Relaxed structures: Im-3 IrP3(110) on F-43m GaAs(110)

1 cell of IrP3(110) on 2 of GaAs(110), with [1-1-1] along [1-1-2]; the film is strained by −0.4% and −0.4% in the plane and +0.3% along its normal. The learned potential PET-MAD placed the film on the substrate, for up to three pairs of terminations. DFT then relaxed up to 6 Å on each side of the interface, with the rest of the substrate held and the rest of the film rigid, and the same atoms of each slab alone.

The interface (24 As, 24 Ga, 16 Ir and 48 P atoms), relaxed in r2SCAN+rVV10:
112
Lattice="3.9949 5.6497 0 -3.9949 5.6497 0 0 0 60.48" pbc="T T F"
As -0.008 1.229 7.49
As -0.008 6.878 7.49
Ga -2.005 8.071 8.159
Ga 1.99 8.071 8.159
Ga -0.001 0.015 9.644
Ga -0.001 5.665 9.644
As -2 4.246 9.744
As 1.995 4.246 9.744
As -0.001 1.387 11.709
As -0.001 7.037 11.709
Ga -1.998 8.46 11.741
Ga 1.997 8.46 11.741
Ga 0 0 13.723
As -1.998 4.237 13.723
As 1.997 4.237 13.723
Ga 0 5.65 13.723
As 0 1.412 15.72
Ga -1.997 2.825 15.72
Ga 1.997 2.825 15.72
As 0 7.062 15.72
Ga 0 0 17.718
As -1.998 4.237 17.718
As 1.997 4.237 17.718
Ga 0 5.65 17.718
As 0 1.412 19.715
Ga -1.997 2.825 19.715
Ga 1.997 2.825 19.715
As 0 7.062 19.715
Ga 0 0 21.713
As -1.998 4.237 21.713
As 1.997 4.237 21.713
Ga 0 5.65 21.713
As 0 1.412 23.71
Ga -1.997 2.825 23.71
Ga 1.997 2.825 23.71
As 0 7.062 23.71
As -1.991 4.344 25.634
As 1.96 4.186 25.727
Ga 0.041 5.671 25.668
Ga 3.936 5.665 25.815
As 0.027 7.217 27.533
Ga -1.92 2.914 27.554
Ga 1.854 2.777 27.747
As -0.158 1.3 27.987
Ga 0.75 5.756 29.303
As -1.22 4.299 29.513
As -1.07 9.534 29.655
Ga -2.509 6.125 30.52
Ir 2.921 6.243 30.49
P 1.773 2.732 31.212
P -0.6 2.761 31.188
P 0.798 6.197 31.735
P 3.571 5.405 32.591
P -2.221 5.393 32.725
P 0.709 7.792 33.277
Ir -1.311 9.008 33.34
Ir -1.303 3.392 33.365
P 0.717 4.586 33.392
P -0.432 1.406 34.202
P -2.199 7.057 34.236
P 0.695 6.16 34.969
P -2.127 4.154 35.42
P -0.474 9.797 35.401
Ir -1.301 6.201 36.216
Ir 2.692 6.202 36.2
P -0.469 8.231 37.006
P 1.868 8.246 37.001
P -3.3 6.235 37.439
P -0.411 5.37 38.224
P 1.815 5.381 38.228
P 0.693 2.157 39.017
Ir -1.303 3.372 39.056
Ir -1.304 9.022 39.054
P 0.698 10.239 39.092
P -0.424 7.016 39.88
P 1.801 7.025 39.889
P -3.299 6.157 40.672
P -0.478 4.15 41.11
P 1.857 4.163 41.103
Ir -1.303 6.197 41.897
Ir 2.693 6.197 41.898
P -0.469 2.581 42.692
P -2.127 8.246 42.687
P 0.695 6.235 43.125
P -2.18 5.381 43.913
P 3.584 5.37 43.91
Ir -1.304 3.372 44.739
P 0.693 7.806 44.703
Ir -1.303 9.022 44.742
P 0.698 4.59 44.778
P -0.424 1.366 45.566
P -2.193 7.025 45.575
P 0.696 6.157 46.358
P -2.138 4.163 46.789
P -0.478 9.8 46.796
Ir -1.301 6.197 47.584
Ir 2.692 6.197 47.583
P -0.473 8.242 48.399
P 1.869 8.239 48.397
P -3.297 6.256 48.83
P 1.792 5.336 49.516
P -0.44 5.329 49.569
P 0.728 2.204 50.39
Ir -1.286 9.079 50.426
Ir -1.282 3.357 50.465
P -3.276 4.643 50.525
P 1.804 6.821 51.191
P -0.396 7.051 51.181
P -3.258 6.294 52.068
P 1.783 4.682 52.386
P -0.361 4.249 52.463
Ir -1.222 6.214 53.001

The strained slab of Im-3 IrP3(110) alone (16 Ir and 48 P atoms), relaxed in r2SCAN+rVV10:
64
Lattice="3.9949 5.6497 0 -3.9949 5.6497 0 0 0 35.84" pbc="T T F"
Ir 2.716 6.218 6.795
P -0.387 2.556 7.294
P -2.194 7.744 7.412
P 0.708 6.133 7.747
P 3.577 5.396 8.613
P -2.199 5.618 8.618
Ir -1.314 3.422 9.339
P 0.688 7.775 9.287
P 0.701 4.595 9.418
Ir -1.308 9.011 9.369
P -0.475 1.45 10.229
P -2.231 7.097 10.295
P 0.675 6.179 10.996
P -2.155 4.197 11.41
P -0.487 9.839 11.422
Ir -1.323 6.237 12.248
Ir 2.67 6.243 12.23
P -0.488 8.271 13.026
P 1.849 8.286 13.021
P -3.319 6.276 13.459
P -0.429 5.411 14.244
P 1.796 5.422 14.248
P 0.674 2.197 15.037
Ir -1.322 3.413 15.076
Ir -1.323 9.062 15.073
P 0.679 10.28 15.112
P -0.443 7.057 15.9
P 1.782 7.066 15.909
P -3.318 6.197 16.692
P -0.497 4.191 17.13
P 1.838 4.204 17.123
Ir -1.322 6.237 17.917
Ir 2.675 6.237 17.918
P -0.488 2.622 18.711
P 1.849 2.637 18.707
P 0.676 6.276 19.145
P -2.199 5.422 19.933
P 3.566 5.411 19.93
P 0.674 7.847 20.723
Ir -1.323 3.413 20.759
P 0.679 4.63 20.797
Ir -1.322 9.062 20.761
P -0.443 1.407 21.585
P -2.212 7.066 21.594
P 0.677 6.197 22.378
P -2.157 4.204 22.808
P -0.497 9.841 22.816
Ir -1.32 6.237 23.604
Ir 2.673 6.237 23.603
P -0.491 8.283 24.419
P 1.85 8.28 24.416
P -3.316 6.297 24.849
P 1.773 5.377 25.536
P -0.459 5.369 25.589
P 0.709 2.245 26.41
Ir -1.305 9.12 26.446
Ir -1.301 3.397 26.485
P -3.295 4.684 26.544
P 1.786 6.861 27.211
P -0.415 7.091 27.201
P -3.277 6.334 28.088
P 1.765 4.723 28.406
P -0.38 4.29 28.483
Ir -1.241 6.254 29.02
